Relaxed point defects in NTiFe3Co2 (P4/mmm)

Each is one defect in a periodic cell, named by the atoms that it adds and removes. Nearby atoms may have rearranged, and its site needn't be the most stable one. Unless it was free, the lattice is the bulk crystal's, which may come from another functional.

Cu in place of one Ti atom (Co24CuFe36N12Ti11, net moment 147.4 μB), relaxed in r2SCAN:
84
Lattice="-8.7519 5.8346 0 -17.5039 0 0 -5.8346 0 9.282" pbc="T T T"
Ti -18.926 1.46 0
Ti -13.158 1.46 0.002
Ti -7.291 1.46 -0.001
Ti -16.042 4.348 0.006
Ti -7.29 4.407 0.005
Cu -16.043 1.461 0.406
Fe -11.669 0.005 1.947
Fe -8.75 0.002 1.946
Fe -5.833 0.003 1.944
Fe -2.91 0.005 1.944
Fe -20.414 2.915 1.944
Fe -17.504 2.925 1.938
Fe -14.58 2.924 1.938
Fe -11.669 2.916 1.947
Fe -8.75 2.919 1.946
Fe -5.833 2.918 1.944
Fe -26.256 5.83 1.938
Fe -23.332 5.831 1.938
Co -18.955 1.46 3.245
Co -16.042 1.46 3.246
Co -13.127 1.46 3.246
Co -10.21 1.46 3.247
Co -7.293 1.46 3.243
Co -4.371 1.46 3.235
Co -24.795 4.377 3.245
Co -21.873 4.372 3.245
Co -18.963 4.382 3.247
Co -16.043 4.378 3.245
Co -13.121 4.383 3.245
Co -10.211 4.373 3.247
Fe -20.414 0 4.635
Fe -17.498 0 4.639
Fe -11.668 0 4.64
Fe -8.751 0.001 4.641
Fe -23.34 2.921 4.633
Fe -20.414 2.921 4.635
Fe -17.498 2.92 4.639
Fe -14.583 2.922 4.637
Fe -11.668 2.921 4.64
Fe -8.751 2.92 4.641
Fe -23.335 5.833 4.637
Fe -14.588 5.834 4.633
Co -21.877 1.46 5.974
Co -18.967 1.46 6.029
Co -16.039 1.46 6.029
Co -13.126 1.46 6.03
Co -10.211 1.46 6.032
Co -7.282 1.46 6.029
Co -27.715 4.381 6.037
Co -24.79 4.374 6.037
Co -21.878 4.368 6.029
Co -18.963 4.374 6.037
Co -16.038 4.381 6.037
Co -13.126 4.387 6.029
Fe -17.504 0.008 7.324
Fe -8.745 0.006 7.323
Fe -26.249 2.914 7.323
Fe -17.504 2.913 7.324
Fe -14.577 2.923 7.326
Fe -11.674 2.924 7.326
Fe -23.329 5.832 7.326
Fe -20.426 5.831 7.326
Fe -20.462 0.045 7.355
Fe -5.787 0.045 7.355
Fe -23.291 2.876 7.355
Fe -20.462 2.876 7.355
N -17.516 0.007 9.275
N -8.734 0.007 9.274
Ti -16.047 1.46 9.278
Ti -10.203 1.46 9.272
N -26.238 2.914 9.274
N -23.362 2.949 9.277
N -20.392 2.949 9.277
N -17.516 2.914 9.275
N -14.583 2.923 9.276
N -11.667 2.923 9.275
Ti -27.699 4.361 9.275
Ti -24.806 4.395 9.273
Ti -18.947 4.394 9.275
Ti -16.054 4.361 9.273
N -29.144 5.807 9.277
N -23.335 5.832 9.276
N -20.419 5.832 9.275
N -14.61 5.807 9.277

Cu in place of one Fe atom (Co24CuFe35N12Ti12, net moment 144.2 μB), relaxed in r2SCAN:
84
Lattice="-8.7519 5.8346 0 -17.5039 0 0 -5.8346 0 9.282" pbc="T T T"
N -14.59 0.002 0.016
N -11.667 0.002 0.007
N -8.748 0.002 0.005
N -5.831 0.002 0.003
N -2.909 0.002 0.015
Ti -13.128 1.46 0.012
Ti -4.369 1.461 0.003
N -20.417 2.917 0
N -17.501 2.911 0.013
N -11.665 2.921 0
N -8.749 2.926 0.014
Ti -21.88 4.378 0.011
Ti -13.121 4.377 0.003
Fe -20.412 2.915 1.949
Fe -14.59 2.916 1.949
Fe -11.661 2.923 1.949
Fe -5.838 2.922 1.949
Cu -17.502 0.001 1.95
Fe -14.597 0.001 1.973
Fe -11.655 0.002 1.955
Fe -8.746 0.002 1.952
Fe -5.845 0.002 1.952
Fe -2.903 0.002 1.972
Fe -17.5 2.908 1.969
Fe -8.748 2.931 1.969
Co -13.121 1.46 3.248
Co -4.378 1.46 3.248
Co -21.873 4.378 3.248
Co -13.13 4.378 3.248
Co -18.985 1.484 3.27
Co -16.018 1.485 3.27
Co -10.205 1.46 3.251
Co -7.292 1.46 3.251
Co -24.77 4.352 3.27
Co -18.957 4.378 3.251
Co -16.044 4.378 3.251
Co -10.233 4.353 3.27
Fe -20.419 0.002 4.643
Fe -17.501 0.002 4.61
Fe -14.582 0.002 4.646
Fe -11.665 0.002 4.644
Fe -8.749 0.002 4.642
Fe -5.833 0.002 4.647
Fe -23.335 2.921 4.645
Fe -20.417 2.92 4.645
Fe -17.503 2.915 4.646
Fe -14.583 2.917 4.645
Fe -11.665 2.918 4.645
Fe -8.751 2.923 4.646
Co -21.872 1.466 6.034
Co -18.957 1.456 6.036
Co -16.046 1.456 6.036
Co -13.123 1.46 6.038
Co -10.207 1.461 6.037
Co -7.296 1.466 6.033
Co -27.709 4.382 6.035
Co -24.798 4.382 6.036
Co -21.875 4.378 6.038
Co -18.959 4.377 6.037
Co -16.048 4.372 6.033
Co -13.12 4.373 6.034
Fe -20.412 0.002 7.335
Fe -17.503 0.002 7.339
Fe -14.586 0.002 7.334
Fe -11.663 0.002 7.334
Fe -8.752 0.002 7.333
Fe -5.833 0.002 7.289
Fe -26.257 2.926 7.334
Fe -23.338 2.924 7.333
Fe -20.411 2.919 7.333
Fe -17.504 2.912 7.334
Fe -14.586 2.914 7.333
Fe -11.66 2.919 7.333
N -5.832 0.002 9.235
Ti -24.785 1.45 9.254
Ti -21.887 1.45 9.253
Ti -16.041 1.466 9.276
Ti -13.126 1.466 9.266
N -20.42 2.916 9.28
N -11.668 2.922 9.281
Ti -24.793 4.372 9.276
Ti -21.878 4.372 9.267
Ti -16.033 4.388 9.253
Ti -13.135 4.388 9.253

Cu in place of one Co atom (Co23CuFe36N12Ti12, net moment 145.3 μB), relaxed in r2SCAN:
84
Lattice="-8.7519 5.8346 0 -17.5039 0 0 -5.8346 0 9.282" pbc="T T T"
N -5.835 0.001 0.002
Ti -16.045 1.459 0.032
Ti -13.128 1.459 0
Ti -7.294 1.459 0.009
Ti -4.376 1.459 0.001
N -17.504 2.918 0.006
N -14.586 2.918 0.008
N -5.835 2.917 0.002
Ti -16.045 4.377 0.003
Ti -7.293 4.375 0.003
N -26.256 5.834 0.006
N -23.338 5.833 0.008
Fe -11.674 0 1.946
Fe -20.413 2.919 1.948
Fe -11.674 2.918 1.946
Fe -8.758 2.92 1.95
Fe -17.51 5.832 1.95
Fe -11.661 5.833 1.948
Fe -17.517 2.931 1.952
Fe -14.574 2.93 1.953
Fe -5.831 2.921 1.953
Fe -26.269 5.821 1.952
Fe -23.326 5.822 1.953
Fe -14.583 5.831 1.953
Co -13.13 1.459 3.25
Co -10.216 1.459 3.246
Co -7.294 1.459 3.245
Co -4.37 1.459 3.246
Co -21.873 4.37 3.248
Co -18.969 4.383 3.249
Co -13.121 4.382 3.248
Co -10.217 4.369 3.249
Co -18.959 1.459 3.251
Cu -16.046 1.459 3.31
Co -24.798 4.375 3.25
Co -16.046 4.376 3.25
Fe -8.754 0.004 4.64
Fe -5.832 0.004 4.641
Fe -2.918 0 4.644
Fe -23.336 2.913 4.641
Fe -20.422 2.918 4.644
Fe -17.522 2.938 4.647
Fe -14.568 2.938 4.646
Fe -11.669 2.918 4.642
Fe -8.754 2.913 4.64
Fe -26.274 5.814 4.647
Fe -23.32 5.814 4.646
Fe -20.421 5.834 4.642
Co -21.878 1.459 6.035
Co -18.964 1.459 6.032
Co -16.044 1.459 6.01
Co -13.128 1.459 6.03
Co -10.214 1.459 6.034
Co -7.291 1.459 6.032
Co -27.721 4.37 6.039
Co -24.796 4.372 6.032
Co -21.875 4.37 6.038
Co -18.969 4.382 6.039
Co -16.044 4.38 6.032
Co -13.123 4.382 6.038
Fe -20.421 0.005 7.337
Fe -17.503 0.003 7.324
Fe -14.585 0.002 7.327
Fe -11.676 0.004 7.333
Fe -8.752 0.004 7.327
Fe -5.83 0.004 7.334
Fe -26.256 2.913 7.327
Fe -23.334 2.914 7.334
Fe -20.421 2.912 7.337
Fe -17.503 2.914 7.324
Fe -14.585 2.916 7.327
Fe -11.676 2.914 7.333
N -17.505 0 9.277
N -14.587 0 9.279
N -8.751 0.001 9.28
Ti -24.797 1.459 9.28
Ti -16.046 1.459 9.267
N -26.255 2.916 9.28
N -17.505 2.917 9.277
N -14.587 2.917 9.279
Ti -27.712 4.371 9.259
Ti -24.8 4.379 9.254
Ti -18.96 4.381 9.259
Ti -16.048 4.373 9.254

Cu in place of one N atom (Co24CuFe36N11Ti12, net moment 145.3 μB), relaxed in r2SCAN:
84
Lattice="-8.7519 5.8346 0 -17.5039 0 0 -5.8346 0 9.282" pbc="T T T"
N -11.666 0.002 0.016
N -8.748 0.002 0.019
N -5.829 0.002 0.006
Ti -13.125 1.449 0.035
Ti -4.37 1.447 0.035
Ti -10.202 1.454 0.024
Ti -7.292 1.45 0.029
Ti -21.877 4.389 0.035
Ti -18.954 4.384 0.025
Ti -16.044 4.388 0.029
Ti -13.122 4.392 0.035
Cu -17.491 0.004 0.503
Fe -14.702 0.002 1.925
Fe -2.802 0.002 1.924
Fe -17.499 2.809 1.925
Fe -20.414 2.922 1.943
Fe -14.591 2.914 1.944
Fe -11.663 2.916 1.943
Fe -5.838 2.923 1.944
Fe -8.747 3.029 1.926
Fe -11.659 0.002 1.962
Fe -8.743 0.002 1.966
Fe -5.834 0.002 1.96
Fe -26.27 5.832 2.565
Co -13.143 1.447 3.228
Co -10.197 1.47 3.23
Co -7.293 1.475 3.229
Co -4.362 1.456 3.224
Co -21.895 4.39 3.228
Co -18.949 4.368 3.229
Co -16.046 4.363 3.229
Co -13.114 4.382 3.224
Co -19.033 1.536 3.336
Co -15.979 1.523 3.339
Co -24.728 4.314 3.339
Co -10.284 4.301 3.337
Fe -11.663 0.002 4.616
Fe -8.738 0.002 4.619
Fe -5.831 0.002 4.619
Fe -2.938 0.002 4.646
Fe -11.701 2.878 4.643
Fe -20.451 2.96 4.643
Fe -14.573 0.002 4.661
Fe -23.307 2.893 4.653
Fe -17.5 2.935 4.652
Fe -14.556 2.944 4.652
Fe -8.748 2.904 4.651
Fe -17.511 0.001 4.825
Co -13.122 1.439 6.03
Co -10.207 1.442 6.006
Co -21.868 1.467 6.017
Co -18.995 1.486 6.044
Co -7.29 1.461 6.012
Co -27.748 4.352 6.044
Co -21.873 4.399 6.029
Co -18.959 4.396 6.006
Co -16.042 4.377 6.012
Co -13.116 4.371 6.017
Co -16.025 1.472 6.061
Co -24.777 4.366 6.06
Fe -20.395 0.002 7.302
Fe -17.512 0.001 7.35
Fe -11.657 0.002 7.336
Fe -8.771 0.002 7.291
Fe -5.828 0.002 7.294
Fe -26.294 2.947 7.304
Fe -23.324 2.943 7.303
Fe -17.542 2.891 7.304
Fe -14.572 2.896 7.304
Fe -11.634 2.858 7.307
Fe -20.385 2.981 7.307
Fe -14.582 0.002 7.35
Ti -24.886 1.556 8.99
Ti -21.779 1.561 8.989
Ti -16.133 4.283 8.992
Ti -13.027 4.278 8.991
N -8.73 0.002 9.247
N -20.435 0.002 9.254
N -26.272 2.942 9.274
N -23.334 2.912 9.255
N -20.395 2.945 9.274
N -17.52 2.897 9.275
N -14.582 2.926 9.255
N -11.643 2.894 9.275
